Relaxed structures from a DFT study of interstitial H near the interface of Hf0.5Zr0.5O2/SiO2 on Si(001)

They can include metastable forms and reference structures, such as a clean host or a free molecule. Learned potentials proposed many of the starting structures, and made any amorphous part.

A periodic cell (H5Hf17O130Si122Zr16, net moment 1 μB), relaxed in r2SCAN:
290
Lattice="10.8885 0 0 0 10.8885 0 1.0861 -0.355 38.0228" pbc="T T T"
O 2.87 2.731 0.144
O 8.338 8.122 0.203
Si 4.047 3.859 0.29
Si 9.484 9.275 0.268
Si 1.609 1.731 0.419
Si 2.026 7.051 0.376
Si 4.124 9.391 0.421
Si 7.229 6.972 0.507
Si 7.531 1.809 0.583
Si 9.203 3.587 0.61
Si 0.265 8.152 1.546
Si 2.847 0.055 1.619
Si 8.506 0.027 1.721
Si 5.692 2.79 1.66
Si 3.048 5.468 1.726
Si 5.654 8.199 1.745
Si 8.334 5.391 1.811
Si 0.123 2.77 1.856
Si 4.29 1.385 2.983
Si 9.808 6.803 3.008
Si 1.55 9.536 3.006
Si 1.58 4.164 3.077
Si 4.362 6.811 3.134
Si 7.053 9.579 3.052
Si 9.804 1.303 3.202
Si 6.946 4.111 3.169
Si 5.649 0.034 4.391
Si 2.948 2.746 4.385
Si 2.932 8.196 4.395
Si 8.424 8.175 4.377
Si 8.368 2.713 4.451
Si 0.236 5.497 4.45
Si 5.664 5.476 4.544
Si 0.277 10.844 4.501
Si 1.625 1.381 5.799
Si 6.999 1.37 5.793
Si 4.269 4.09 5.812
Si 9.752 4.1 5.786
Si 7.077 6.846 5.815
Si 1.588 6.853 5.795
Si 9.753 9.507 5.806
Si 4.304 9.551 5.774
Si 8.38 0.005 7.128
Si 0.232 2.737 7.145
Si 2.928 5.48 7.149
Si 2.97 0.027 7.172
Si 5.654 2.739 7.151
Si 8.411 5.459 7.176
Si 0.223 8.168 7.175
Si 5.681 8.2 7.151
Si 4.331 1.391 8.539
Si 9.734 1.37 8.491
Si 1.579 4.124 8.509
Si 7.017 4.093 8.512
Si 4.312 6.819 8.507
Si 1.587 9.539 8.513
Si 7.044 9.557 8.521
Si 9.761 6.818 8.553
Si 11.074 -0.01 9.847
Si 5.71 0.038 9.886
Si 8.365 2.717 9.868
Si 2.971 2.794 9.857
Si 5.665 5.456 9.879
Si 11.114 5.453 9.904
Si 2.967 8.19 9.872
Si 8.384 8.187 9.898
Si 1.576 1.391 11.097
Si 9.699 4.093 11.218
Si 1.601 6.832 11.237
Si 7.004 6.825 11.244
Si 4.366 9.55 11.215
Si 7.044 1.372 11.307
Si 4.334 4.117 11.294
Si 9.723 9.549 11.288
Si 2.979 0.094 12.428
Si 11.076 2.667 12.461
Si 2.981 5.529 12.627
Si 8.352 5.468 12.6
Si 5.693 8.198 12.648
Si 11.127 8.185 12.603
Si 8.347 -0.024 12.719
Si 5.696 2.742 12.682
Si 1.547 4.054 13.737
Si 1.68 9.619 13.78
Si 4.296 1.323 13.953
Si 9.798 1.338 13.961
Si 9.747 6.825 13.953
Si 7.026 4.133 14.064
Si 4.266 6.941 14.067
Si 7.015 9.496 14.174
Si 2.644 2.53 15.092
Si 10.954 5.196 15.098
Si 0.572 0.199 15.2
Si 8.742 2.98 15.229
Si 5.858 5.79 15.332
Si 3.294 8.793 15.258
Si 5.112 10.416 15.267
Si 8.254 7.862 15.477
O 1.585 1.406 15.635
O 9.863 4.097 15.711
O 7.075 6.78 15.795
H 0.862 5.83 16.172
O 3.082 3.332 16.436
O 8.198 2.207 16.565
O 11.222 10.276 16.609
H 5.392 -0.037 16.666
O 5.09 5.455 16.731
O 2.513 8.683 16.73
O 8.932 8.136 16.956
Si 1.306 9.392 17.583
O 6.493 3.626 17.876
Si 7.859 2.773 18.045
Si 2.601 3.401 17.98
O 10.041 5.949 17.985
O 1.075 4 18.077
Si 5.31 4.699 18.134
Si 9.799 7.54 18.204
O 11.24 8.272 18.257
O 9.231 3.518 18.539
O 2.681 1.928 18.617
Si 10.516 4.535 18.645
O 3.833 4.24 18.656
O 1.984 10.287 18.75
O 7.406 1.602 19.037
O 5.936 5.633 19.298
Si 2.078 0.792 19.582
O 9.001 7.774 19.627
O 0.569 1.299 19.934
O 6.629 10.155 20.012
O 10.764 4.808 20.213
Si 7.506 0.62 20.305
O 9.105 0.316 20.441
Si 6.375 5.274 20.817
O 2.937 0.632 20.937
Si 10.367 1.074 21.078
O 7.831 4.64 21.091
Si 9.209 8.06 21.215
Hf 5.99 8.881 21.349
O 5.288 4.226 21.451
O 6.356 6.754 21.503
O 10.398 9.022 21.53
O 7.075 1.257 21.714
O 3.256 5.815 21.668
Zr 9.743 4.53 21.821
O 10.015 2.465 21.911
O 4.135 8.3 21.919
O 7.872 8.652 22.043
O 9.357 6.669 22.096
O 2.864 3.192 22.203
Si 3.893 4.426 22.212
O 1.546 7.741 22.163
O 10.986 0.326 22.381
Si 3.012 7.234 22.388
O 5.362 10.354 22.621
Hf 3.186 1.109 22.85
Zr 0.677 9.275 23.133
O 11.312 4.833 23.176
Zr 7.595 6.702 23.343
O 2.566 10.029 23.351
Hf 6.545 0.907 23.608
O 4.906 2.025 23.651
O 1.586 1.854 23.765
O 6.462 5.086 23.805
O 3.83 4.681 23.862
O 8.859 4.903 23.947
Hf 10.423 1.593 23.98
O 8.392 2.011 24.047
O 3.323 7.249 24.067
O 5.87 7.671 24.066
Hf 1.873 3.855 24.209
Zr 4.419 9.248 24.166
O 11.462 7.85 24.691
O 10.614 -0.213 24.794
Zr 10.421 6.034 24.788
O 8.724 7.476 24.843
O 6.254 10.164 24.926
Zr 7.503 3.658 25.013
Hf 5.03 5.984 24.99
O 3.736 0.391 25.169
O 10.99 3.118 25.299
O 1.387 5.497 25.514
O 6.563 1.694 25.636
O 2.709 3.046 25.944
O 5.597 4.09 25.887
Zr 4.579 2.26 26.02
Hf 2.128 7.347 26.021
O 3.696 8.766 26.076
O 6.705 6.272 26.339
O 3.746 6.054 26.533
O 8.623 9.726 26.598
O 9.777 6.002 26.675
Hf 8.287 7.575 26.849
Hf 10.508 10.463 26.83
Zr 6.791 10.599 26.823
O 1.464 0.804 26.934
O 7.998 3.735 26.934
O 1.23 9.124 26.921
Zr 3.011 10.458 26.969
O 9.942 1.496 27.101
Hf 0.919 2.736 27.184
O 4.781 0.692 27.467
O 6.508 8.744 27.659
Zr 6.467 4.854 27.862
O 1.839 6.885 28.082
O 4.983 3.3 28.158
O 9.909 7.901 28.16
O 7.351 1.064 28.259
O 10.393 3.93 28.272
Hf 8.872 2.511 28.45
O 2.273 3.732 28.386
Zr 3.242 5.507 28.508
O 7.968 6.135 28.601
Hf 9.911 5.856 28.849
O 5.158 6.295 28.83
O 10.586 10.343 28.931
O 2.748 9.677 28.957
Zr 11.664 8.52 29.061
Zr 5.665 1.739 29.299
O 0.907 1.866 29.444
O 7.259 3.442 29.463
Hf 5.805 8.223 29.501
O 5.443 10.402 29.785
O 3.742 1.452 29.956
O 11.075 6.909 30.212
Hf 2.371 2.919 30.285
O 9.245 1.888 30.351
O 2.98 5.044 30.434
O 7.445 8.25 30.463
Hf 3.609 10.313 30.589
Zr 10.877 0.491 30.671
H 5.882 6.273 30.709
O 9.527 4.678 30.814
O 4.395 8.408 30.953
O 11.764 9.357 30.984
O 5.823 2.519 31.329
Zr 7.907 3.241 31.484
O 1.979 0.851 31.686
O 1.045 3.694 31.69
Si 10.57 4.5 32.028
Si 7.732 8.423 32.043
O 3.473 3.326 32.185
O 7.101 4.947 32.197
Hf 11.171 7.85 32.239
O 2.4 7.194 32.336
O 9.184 7.847 32.324
O 9.886 0.14 32.403
O 7.477 9.967 32.42
Zr 2.51 5.159 32.548
Si 4.829 2.583 32.621
O 7.78 1.712 32.733
O 11.221 5.8 32.718
O 3.227 9.822 32.761
O 6.518 7.614 32.862
Si 8.408 0.263 33.039
O 4.292 1.093 33.006
Hf 4.066 7.938 33.038
Si 2.772 0.463 33.074
O 9.776 3.578 33.142
O 4.753 5.948 33.074
Si 6.399 5.962 33.209
O 5.442 3.319 33.941
O 11.223 8.716 34.023
O 1.949 0.764 34.399
O 2.441 5.212 34.51
O 7.207 5.856 34.619
O 8.26 0.079 34.658
Si 9.997 3.439 34.804
O 3.414 7.631 34.896
O 11.52 2.872 35.147
O 8.795 2.525 35.344
O 9.279 7.477 35.342
O 3.491 2.546 35.42
O 9.664 4.919 35.352
Si 1.967 1.944 35.525
Si 5.116 2.81 35.472
Si 2.453 6.468 35.535
Si 10.775 8.149 35.458
O 6.205 1.587 35.631
Si 8.516 6.066 35.571
Si 7.817 1.262 35.665
O 11.835 6.986 35.837
O 5.443 3.826 36.707
O 10.829 9.239 36.692
O 1.879 1.264 36.995
O 2.897 5.9 36.992
O 7.907 5.987 37.074
O 8.174 0.804 37.162
H 5.859 9.61 37.234
H 10.768 3.655 37.3
O 4.128 7.901 37.963

A periodic cell (H5Hf17O130Si122Zr16, charge +1), relaxed in r2SCAN:
290
Lattice="10.8885 0 0 0 10.8885 0 1.0861 -0.355 38.0228" pbc="T T T"
O 2.867 2.751 0.214
Si 9.507 9.302 0.239
Si 4.046 3.874 0.266
Si 2.051 7.064 0.314
O 8.356 8.159 0.269
Si 1.605 1.738 0.394
Si 4.15 9.424 0.401
Si 7.252 6.99 0.478
Si 7.545 1.84 0.575
Si 9.223 3.617 0.593
Si 0.289 8.162 1.541
Si 2.864 0.075 1.624
Si 8.52 0.051 1.727
Si 5.701 2.816 1.678
Si 3.051 5.489 1.724
Si 5.67 8.217 1.74
Si 8.351 5.407 1.816
Si 0.125 2.783 1.859
Si 4.3 1.403 2.978
Si 9.826 6.821 2.993
Si 1.564 9.55 2.994
Si 7.069 9.595 3.038
Si 1.589 4.177 3.06
Si 4.369 6.832 3.118
Si 9.81 1.323 3.203
Si 6.956 4.136 3.17
Si 5.662 0.049 4.396
Si 2.955 2.761 4.394
Si 2.941 8.213 4.404
Si 8.436 8.188 4.382
Si 0.285 -0.034 4.503
Si 8.374 2.732 4.467
Si 0.242 5.505 4.454
Si 5.665 5.495 4.548
Si 1.629 1.392 5.796
Si 7.006 1.382 5.796
Si 4.277 4.105 5.812
Si 9.76 4.115 5.79
Si 1.596 6.861 5.79
Si 7.082 6.86 5.811
Si 9.763 9.519 5.804
Si 4.314 9.567 5.771
Si 8.386 0.013 7.141
Si 2.975 0.037 7.182
Si 0.237 2.745 7.159
Si 5.658 2.749 7.164
Si 2.933 5.488 7.162
Si 8.412 5.47 7.187
Si 0.228 8.176 7.185
Si 5.686 8.211 7.162
Si 4.332 1.4 8.543
Si 9.737 1.378 8.497
Si 1.583 4.131 8.515
Si 7.021 4.101 8.518
Si 4.318 6.828 8.51
Si 1.592 9.547 8.515
Si 7.048 9.563 8.527
Si 9.763 6.827 8.555
Si 5.71 0.043 9.901
Si 11.075 -0.007 9.863
Si 8.366 2.721 9.888
Si 2.97 2.798 9.877
Si 5.667 5.462 9.897
Si 11.114 5.458 9.916
Si 2.969 8.196 9.887
Si 8.385 8.189 9.915
Si 1.577 1.391 11.108
Si 9.701 4.099 11.226
Si 1.601 6.836 11.241
Si 4.37 9.55 11.221
Si 7.041 1.374 11.318
Si 4.334 4.12 11.306
Si 7.006 6.828 11.257
Si 9.723 9.551 11.297
Si 2.979 0.094 12.454
Si 11.074 2.666 12.487
Si 2.975 5.531 12.644
Si 8.351 5.463 12.63
Si 11.123 8.179 12.62
Si 8.341 -0.028 12.736
Si 5.693 2.743 12.705
Si 5.693 8.2 12.671
Si 1.541 4.061 13.749
Si 1.68 9.608 13.784
Si 4.295 1.322 13.972
Si 9.792 1.33 13.968
Si 9.747 6.819 13.969
Si 7.023 4.126 14.082
Si 4.257 6.945 14.074
Si 7.011 9.496 14.19
Si 2.635 2.536 15.119
Si 10.955 5.194 15.137
Si 0.565 0.183 15.224
Si 8.733 2.958 15.273
Si 3.287 8.793 15.289
Si 5.115 10.423 15.298
Si 5.844 5.784 15.366
Si 8.257 7.857 15.506
O 1.572 1.4 15.611
O 9.86 4.082 15.695
O 7.069 6.777 15.773
H 0.871 5.829 16.198
O 3.057 3.338 16.447
O 8.185 2.174 16.582
O 11.219 10.251 16.608
H 5.408 -0.027 16.69
O 5.061 5.462 16.74
O 2.499 8.669 16.734
O 8.935 8.131 16.96
Si 1.297 9.376 17.618
O 6.472 3.619 17.805
Si 2.575 3.393 18.01
O 10.025 5.932 17.956
Si 7.826 2.761 18.073
O 1.05 3.993 18.064
Si 5.299 4.685 18.15
Si 9.787 7.515 18.231
O 11.233 8.245 18.252
O 9.208 3.512 18.512
O 2.658 1.909 18.604
O 3.817 4.231 18.655
Si 10.492 4.528 18.668
O 1.984 10.284 18.745
O 7.338 1.615 19.063
O 5.949 5.61 19.287
Si 2.072 0.785 19.61
O 8.975 7.756 19.619
O 11.447 1.282 19.932
O 6.605 10.14 20.006
O 10.744 4.813 20.214
Si 7.479 0.6 20.324
O 9.089 0.326 20.38
Si 6.374 5.26 20.826
O 2.945 0.618 20.938
Si 10.339 1.064 21.072
O 7.823 4.603 21.056
Si 9.188 8.052 21.22
O 5.265 4.218 21.423
Hf 5.967 8.872 21.372
O 6.366 6.746 21.483
O 10.392 9.007 21.482
O 3.231 5.799 21.639
O 7.081 1.212 21.744
Zr 9.721 4.518 21.849
O 4.105 8.28 21.82
O 9.994 2.459 21.889
O 7.867 8.654 22.046
O 9.328 6.654 22.076
O 1.524 7.73 22.13
O 2.849 3.177 22.185
Si 3.872 4.415 22.196
Si 2.995 7.229 22.349
O 10.934 0.304 22.372
O 5.352 10.325 22.651
Hf 3.175 1.1 22.875
Zr 11.546 9.252 23.117
O 11.294 4.835 23.164
O 2.543 10.008 23.332
Zr 7.581 6.707 23.355
O 4.894 2.002 23.618
Hf 6.528 0.875 23.652
O 1.555 1.848 23.743
O 3.807 4.68 23.839
O 6.44 5.083 23.764
O 8.839 4.89 23.923
Hf 10.397 1.571 23.985
O 8.377 1.994 24.041
O 3.309 7.259 24.025
O 5.848 7.679 24.028
Hf 1.856 3.847 24.198
Zr 4.386 9.248 24.19
O 11.436 7.826 24.667
Zr 10.389 6.006 24.806
O 8.72 7.467 24.835
O 10.6 10.652 24.783
Zr 7.464 3.641 24.991
Hf 5.013 5.979 24.966
O 6.202 10.146 24.998
O 3.698 0.385 25.151
O 10.962 3.122 25.274
O 1.354 5.481 25.516
O 6.522 1.71 25.613
O 2.686 3.037 25.915
O 5.564 4.086 25.852
Hf 2.098 7.341 26
Zr 4.565 2.242 26.054
O 3.669 8.752 26.075
O 6.697 6.235 26.292
O 3.694 6.045 26.474
O 8.589 9.706 26.603
O 9.731 5.971 26.687
Hf 8.251 7.566 26.85
Hf 10.466 10.449 26.821
O 1.44 0.802 26.929
O 7.994 3.71 26.901
O 1.201 9.117 26.912
Zr 6.716 10.49 26.927
Zr 2.974 10.443 26.975
O 9.928 1.491 27.069
Hf 0.883 2.726 27.154
O 4.76 0.62 27.471
O 6.531 8.625 27.728
Zr 6.431 4.782 27.821
O 4.973 3.221 28.068
O 1.81 6.883 28.058
O 9.897 7.88 28.15
O 7.342 1.059 28.21
O 10.36 3.928 28.277
Hf 8.852 2.485 28.431
O 2.251 3.678 28.36
Zr 3.185 5.464 28.439
O 7.888 6.19 28.611
O 5.09 6.103 28.733
Hf 9.85 5.854 28.853
O 10.573 10.335 28.909
Zr 11.645 8.511 29.044
O 2.755 9.693 28.96
Zr 5.675 1.722 29.326
O 7.249 3.439 29.442
O 0.851 1.862 29.451
Hf 5.978 7.798 29.598
O 5.538 -0.267 29.899
O 3.714 1.49 29.94
O 11.042 6.897 30.209
O 9.199 1.857 30.348
Hf 2.331 2.904 30.268
O 2.913 5.036 30.392
O 7.577 8.5 30.462
Hf 3.732 10.325 30.534
Zr 10.859 0.473 30.66
H 6.347 6.371 30.708
O 9.518 4.664 30.832
O 4.521 8.384 30.877
O 11.697 9.347 30.971
O 5.834 2.543 31.344
Zr 7.906 3.222 31.476
O 1.96 0.853 31.681
O 1.041 3.688 31.711
Si 10.57 4.498 32.036
Si 7.764 8.495 32.047
O 3.473 3.35 32.17
Hf 11.154 7.843 32.206
O 7.187 4.876 32.32
O 2.43 7.209 32.28
O 9.901 0.17 32.431
O 9.186 7.859 32.397
Zr 2.511 5.175 32.482
Si 4.822 2.607 32.609
O 7.479 9.994 32.565
O 11.228 5.803 32.717
O 3.295 9.83 32.694
O 7.791 1.747 32.811
O 6.542 7.649 32.843
Hf 4.125 7.932 32.944
Si 2.785 0.453 33.032
O 4.284 1.128 33.027
O 4.795 5.952 33.042
Si 8.437 0.299 33.081
O 9.806 3.571 33.172
Si 6.441 5.996 33.167
O 5.422 3.336 33.948
O 11.285 8.719 34.014
O 1.982 0.74 34.392
O 2.453 5.228 34.479
O 7.223 5.944 34.626
O 8.354 0.132 34.72
Si 10.017 3.462 34.81
O 3.471 7.653 34.849
O 11.528 2.861 35.187
O 8.812 2.594 35.438
O 9.704 4.954 35.359
O 9.336 7.507 35.395
Si 10.838 8.163 35.435
Si 1.977 1.925 35.497
O 3.498 2.536 35.478
Si 5.117 2.813 35.451
Si 8.549 6.1 35.536
Si 2.509 6.495 35.466
Si 7.84 1.311 35.672
O 6.223 1.614 35.657
O 11.912 7.034 35.88
O 5.439 3.832 36.711
O 10.865 9.265 36.693
O 2.969 5.916 36.947
O 1.884 1.249 36.995
O 7.947 6.003 37.068
O 8.152 0.832 37.193
H 5.884 9.649 37.222
H 10.819 3.709 37.307
O 4.146 7.937 37.984

A periodic cell (H5Hf17O130Si122Zr16, charge -1), relaxed in r2SCAN:
290
Lattice="10.8885 0 0 0 10.8885 0 1.0861 -0.355 38.0228" pbc="T T T"
O 2.873 2.737 0.173
O 8.351 8.154 0.229
Si 4.049 3.867 0.294
Si 2.045 7.067 0.347
Si 9.506 9.298 0.266
Si 1.611 1.733 0.415
Si 4.141 9.417 0.428
Si 7.249 6.992 0.501
Si 7.54 1.836 0.61
Si 9.213 3.608 0.622
Si 0.282 8.162 1.537
Si 2.856 0.07 1.628
Si 8.521 0.044 1.728
Si 5.696 2.812 1.679
Si 3.052 5.485 1.718
Si 5.668 8.212 1.746
Si 8.343 5.411 1.82
Si 0.131 2.779 1.859
Si 4.298 1.399 2.993
Si 9.823 6.82 3.008
Si 1.56 9.544 3.006
Si 1.589 4.177 3.074
Si 4.368 6.824 3.13
Si 7.065 9.593 3.053
Si 9.813 1.318 3.21
Si 6.953 4.132 3.179
Si 5.657 0.043 4.395
Si 2.953 2.76 4.389
Si 2.94 8.205 4.397
Si 8.434 8.188 4.379
Si 0.285 -0.036 4.503
Si 8.374 2.727 4.457
Si 0.243 5.506 4.451
Si 5.667 5.493 4.549
Si 1.631 1.391 5.801
Si 7.005 1.38 5.798
Si 4.275 4.101 5.816
Si 9.758 4.111 5.79
Si 1.595 6.861 5.797
Si 7.083 6.859 5.818
Si 9.76 9.518 5.81
Si 4.311 9.56 5.777
Si 8.384 0.013 7.132
Si 0.236 2.744 7.148
Si 2.974 0.035 7.174
Si 5.658 2.747 7.154
Si 2.932 5.487 7.154
Si 8.414 5.468 7.178
Si 0.228 8.175 7.178
Si 5.685 8.209 7.155
Si 4.334 1.398 8.543
Si 9.737 1.377 8.495
Si 1.582 4.13 8.512
Si 7.02 4.1 8.516
Si 4.316 6.825 8.511
Si 1.59 9.545 8.516
Si 7.048 9.564 8.526
Si 9.764 6.824 8.556
Si 5.711 0.043 9.889
Si 11.075 -0.007 9.851
Si 8.366 2.722 9.872
Si 2.971 2.798 9.862
Si 5.666 5.46 9.883
Si 11.113 5.456 9.907
Si 2.968 8.195 9.875
Si 8.386 8.19 9.902
Si 1.576 1.394 11.102
Si 9.699 4.096 11.222
Si 1.601 6.834 11.239
Si 7.006 6.827 11.25
Si 4.368 9.553 11.217
Si 7.044 1.375 11.311
Si 4.334 4.12 11.299
Si 9.724 9.55 11.292
Si 2.979 0.096 12.431
Si 11.072 2.667 12.466
Si 2.977 5.53 12.631
Si 8.35 5.466 12.607
Si 11.125 8.183 12.606
Si 8.344 -0.025 12.722
Si 5.694 2.743 12.687
Si 5.692 8.199 12.651
Si 1.543 4.054 13.741
Si 1.68 9.617 13.778
Si 4.293 1.324 13.958
Si 9.793 1.336 13.965
Si 9.745 6.822 13.958
Si 7.024 4.129 14.072
Si 4.264 6.941 14.069
Si 7.013 9.495 14.178
Si 2.638 2.528 15.097
Si 10.949 5.192 15.107
Si 0.566 0.191 15.199
Si 8.733 2.969 15.244
Si 5.851 5.785 15.338
Si 3.289 8.791 15.261
Si 5.109 10.415 15.271
Si 8.251 7.859 15.481
O 1.578 1.4 15.625
O 9.857 4.089 15.706
O 7.068 6.779 15.788
H 0.859 5.826 16.177
O 3.066 3.329 16.438
O 8.188 2.189 16.571
O 11.215 10.265 16.601
H 5.391 -0.037 16.668
O 5.077 5.449 16.728
O 2.505 8.677 16.724
O 8.93 8.132 16.952
Si 1.299 9.385 17.587
O 6.472 3.608 17.846
Si 2.583 3.394 17.988
O 10.03 5.94 17.973
Si 7.839 2.759 18.057
O 1.057 3.994 18.07
Si 5.299 4.687 18.134
Si 9.789 7.529 18.209
O 11.234 8.259 18.246
O 9.213 3.513 18.524
O 2.663 1.919 18.612
O 3.818 4.236 18.65
Si 10.498 4.529 18.654
O 1.978 10.285 18.74
O 7.376 1.601 19.054
O 5.938 5.616 19.285
Si 2.069 0.784 19.593
O 8.987 7.768 19.617
O 11.445 1.284 19.931
O 6.61 10.142 20.011
O 10.747 4.802 20.212
Si 7.488 0.603 20.321
O 9.093 0.31 20.414
Si 6.366 5.258 20.815
O 2.935 0.618 20.933
Si 10.348 1.061 21.076
O 7.817 4.606 21.065
Si 9.191 8.049 21.214
O 5.26 4.217 21.424
Hf 5.971 8.865 21.36
O 6.358 6.74 21.487
O 10.384 9.009 21.511
O 3.229 5.803 21.642
O 7.075 1.222 21.738
Zr 9.723 4.516 21.834
O 4.107 8.283 21.824
O 9.996 2.453 21.899
O 7.864 8.642 22.043
O 9.331 6.65 22.074
O 1.526 7.735 22.135
O 2.84 3.183 22.184
Si 3.868 4.417 22.194
O 10.96 0.309 22.376
Si 2.997 7.233 22.352
O 5.372 10.31 22.652
Hf 3.166 1.103 22.862
Zr 0.662 9.257 23.125
O 11.291 4.83 23.166
Zr 7.58 6.697 23.348
O 2.554 10.011 23.339
Hf 6.527 0.876 23.645
O 4.887 1.991 23.597
O 1.559 1.851 23.752
O 3.806 4.68 23.838
O 6.437 5.077 23.766
O 8.836 4.889 23.925
Hf 10.4 1.575 23.986
O 8.378 1.989 24.046
O 3.31 7.262 24.027
O 5.85 7.673 24.037
Hf 1.857 3.849 24.201
Zr 4.394 9.248 24.193
O 11.435 7.83 24.671
Zr 10.385 6.008 24.802
O 8.716 7.463 24.834
O 10.602 10.655 24.786
Zr 7.461 3.64 24.994
Hf 5.013 5.976 24.971
O 6.204 10.149 25.005
O 3.704 0.387 25.168
O 10.963 3.118 25.281
O 1.352 5.483 25.512
O 6.513 1.719 25.601
O 2.687 3.04 25.919
O 5.56 4.086 25.857
Hf 2.099 7.341 26.003
Zr 4.564 2.239 26.07
O 3.672 8.75 26.078
O 6.701 6.228 26.292
O 3.686 6.042 26.468
O 8.595 9.704 26.603
O 9.738 5.971 26.684
Hf 10.47 10.447 26.828
O 1.445 0.799 26.933
O 7.995 3.705 26.901
Hf 8.253 7.563 26.854
O 1.205 9.117 26.916
Zr 6.717 10.479 26.939
Zr 2.979 10.439 26.985
O 9.931 1.487 27.076
Hf 0.885 2.722 27.163
O 4.768 0.611 27.482
O 6.539 8.62 27.73
Zr 6.434 4.78 27.828
O 4.977 3.216 28.069
O 1.813 6.885 28.058
O 7.344 1.059 28.211
O 9.9 7.88 28.151
O 10.362 3.927 28.276
Hf 8.853 2.482 28.439
O 2.253 3.677 28.36
Zr 3.184 5.463 28.445
O 7.897 6.185 28.606
O 5.087 6.1 28.713
Hf 9.857 5.853 28.859
O 10.576 10.335 28.912
O 2.757 9.699 28.971
Zr 11.647 8.51 29.056
Zr 5.68 1.725 29.343
O 7.254 3.441 29.444
O 0.854 1.865 29.451
Hf 5.974 7.777 29.623
O 5.544 -0.242 29.933
O 3.712 1.498 29.934
O 11.05 6.894 30.206
O 9.206 1.857 30.346
Hf 2.332 2.909 30.277
O 2.916 5.035 30.391
O 7.567 8.524 30.46
Hf 3.735 10.333 30.55
Zr 10.862 0.475 30.668
H 6.35 6.371 30.705
O 9.524 4.667 30.831
O 4.516 8.39 30.878
O 11.691 9.347 30.978
O 5.83 2.562 31.348
Zr 7.908 3.231 31.491
O 1.962 0.852 31.679
O 1.041 3.69 31.715
Si 10.57 4.5 32.043
Si 7.762 8.495 32.045
O 3.472 3.352 32.174
Hf 11.157 7.848 32.232
O 7.19 4.873 32.337
O 2.432 7.209 32.282
O 9.902 0.176 32.431
O 9.186 7.851 32.374
Zr 2.513 5.177 32.505
Si 4.823 2.613 32.623
O 7.489 9.99 32.578
O 11.229 5.807 32.718
O 3.288 9.83 32.697
O 7.787 1.74 32.792
O 6.541 7.652 32.843
Si 2.783 0.457 33.039
O 4.286 1.123 33.003
O 4.797 5.954 33.045
Hf 4.123 7.932 32.963
Si 8.439 0.3 33.094
O 9.802 3.573 33.17
Si 6.444 5.998 33.18
O 5.421 3.334 33.958
O 11.265 8.733 34.019
O 1.979 0.747 34.39
O 2.46 5.238 34.483
O 7.219 5.953 34.633
O 8.357 0.145 34.725
Si 10.013 3.467 34.821
O 3.464 7.654 34.846
O 11.526 2.862 35.174
O 9.699 4.964 35.346
O 8.796 2.603 35.42
O 9.326 7.514 35.377
Si 1.975 1.925 35.515
O 3.494 2.54 35.454
Si 5.117 2.816 35.475
Si 2.504 6.5 35.492
Si 10.824 8.176 35.455
O 6.221 1.608 35.648
Si 8.542 6.107 35.558
Si 7.839 1.315 35.696
O 11.897 7.031 35.85
O 5.442 3.832 36.72
O 10.866 9.265 36.702
O 1.887 1.247 36.997
O 2.956 5.928 36.959
O 7.944 6.004 37.076
O 8.163 0.843 37.201
H 5.879 9.646 37.249
H 10.782 3.678 37.315
O 4.143 7.932 37.973
